Relaxed structures: Zn0.1875Cd0.8125Se/Hg0.4375Cd0.5Mg0.0625Se on Zn0.125Cd0.875Se(001)

Each layer is strained to the substrate's lattice, and an alloy is one quasirandom cell.

Bulk Hg0.4375Cd0.5Mg0.0625Se, strained in its (001) plane (8 Cd, 7 Hg, 1 Mg and 16 Se atoms), relaxed in r2SCAN+rVV10:
32
Lattice="8.5659 0 0 0 8.5659 0 0 0 12.45" pbc="T T T"
Cd 4.286 4.288 0.782
Cd 8.562 4.285 0.787
Cd 4.281 8.564 0.781
Hg 8.561 8.558 0.789
Se 2.141 4.31 2.321
Se 6.425 4.28 2.334
Se 2.15 8.561 2.355
Se 6.408 8.56 2.363
Cd 6.442 2.145 3.892
Hg 2.127 2.164 3.903
Cd 2.125 6.425 3.911
Cd 6.44 6.411 3.901
Se 4.301 2.159 5.443
Se 4.284 6.399 5.429
Se 8.55 2.21 5.491
Se 8.564 6.345 5.477
Mg 0 4.283 7.023
Cd 4.291 4.283 7.017
Hg 4.289 8.559 6.982
Hg 8.562 8.558 6.967
Se 2.103 4.28 8.495
Se 6.472 4.305 8.509
Se 2.141 8.562 8.549
Se 6.426 8.558 8.565
Hg 2.142 2.152 10.103
Hg 6.426 2.162 10.101
Hg 2.14 6.407 10.108
Cd 6.42 6.414 10.105
Se 4.284 2.146 11.687
Se 0.001 2.151 11.684
Se 4.295 6.424 11.675
Se 8.549 6.409 11.669

A superlattice of the two layers (34 Cd, 9 Hg, 1 Mg, 48 Se and 4 Zn atoms), relaxed in r2SCAN:
96
Lattice="8.5659 0 0 0 8.5659 0 0 0 36.621" pbc="T T T"
Cd -0.001 4.288 0.663
Zn 8.564 8.56 0.702
Cd 4.283 4.287 0.762
Cd 4.282 8.564 0.771
Se 2 8.565 2.145
Se 6.564 8.564 2.149
Se 2.105 4.283 2.243
Se 6.46 4.285 2.246
Cd 2.052 2.113 3.741
Cd 6.512 2.114 3.742
Cd 2.052 6.452 3.742
Cd 6.512 6.453 3.747
Se 4.282 2.134 5.158
Se 4.281 6.432 5.16
Se 0 2.141 5.415
Se 0.001 6.424 5.417
Zn 0 0 6.703
Cd 4.282 0.001 6.694
Zn 0 4.282 6.714
Cd 4.282 4.282 6.693
Se 2.027 0 8.084
Se 6.538 0 8.083
Se 2.023 4.283 8.112
Se 6.542 4.283 8.112
Cd 2.065 2.126 9.647
Cd 6.5 2.126 9.647
Cd 2.065 6.44 9.647
Cd 6.5 6.44 9.647
Se 4.282 2.142 11.084
Se 4.282 6.424 11.085
Se -0.001 2.032 11.295
Se -0.001 6.534 11.296
Cd 4.281 0.001 12.635
Cd 4.281 4.283 12.628
Zn 0 0.001 12.694
Cd -0.001 4.283 12.703
Se 2.044 0.001 14.081
Se 6.52 0.003 14.078
Se 2.165 4.282 14.201
Se 6.398 4.283 14.2
Cd 2.133 2.103 15.691
Cd 6.432 2.103 15.69
Cd 2.133 6.463 15.689
Cd 6.429 6.466 15.684
Se 4.283 2.109 17.23
Se 8.564 2.145 17.241
Se 8.562 6.416 17.235
Se 4.283 6.46 17.227
Cd 4.287 4.284 18.735
Cd 4.283 0.001 18.822
Cd 8.561 4.281 18.792
Hg 8.564 8.561 18.809
Se 2.153 4.309 20.303
Se 6.411 4.281 20.316
Se 2.146 8.562 20.374
Se 6.417 8.562 20.38
Hg 2.132 2.176 21.903
Cd 6.441 2.158 21.89
Cd 2.129 6.413 21.907
Cd 6.439 6.403 21.897
Se 4.303 2.158 23.44
Se 4.286 6.399 23.425
Se 8.551 2.212 23.483
Se 8.565 6.341 23.469
Mg 0.002 4.281 25
Cd 4.292 4.283 25.009
Hg 4.291 8.557 24.978
Hg 8.564 8.556 24.958
Se 2.097 4.28 26.47
Se 6.482 4.305 26.482
Se 2.143 8.561 26.543
Se 6.429 8.558 26.56
Hg 2.142 2.16 28.086
Hg 6.429 2.172 28.083
Hg 2.139 6.397 28.092
Cd 6.422 6.404 28.087
Se 8.55 6.392 29.65
Se 0.003 2.165 29.666
Se 4.286 2.177 29.665
Se 4.298 6.394 29.654
Cd 4.283 -0.001 31.154
Cd 0 4.284 31.237
Hg 8.559 8.556 31.194
Cd 4.288 4.289 31.261
Se 2.162 8.555 32.727
Se 6.395 8.563 32.74
Se 2.131 4.303 32.792
Se 6.44 4.284 32.804
Hg 2.116 2.119 34.324
Cd 6.442 2.113 34.311
Cd 2.123 6.457 34.328
Cd 6.441 6.45 34.322
Se 4.283 6.428 35.842
Se 8.546 2.018 35.911
Se 4.298 2.141 35.851
Se 8.563 6.548 35.897
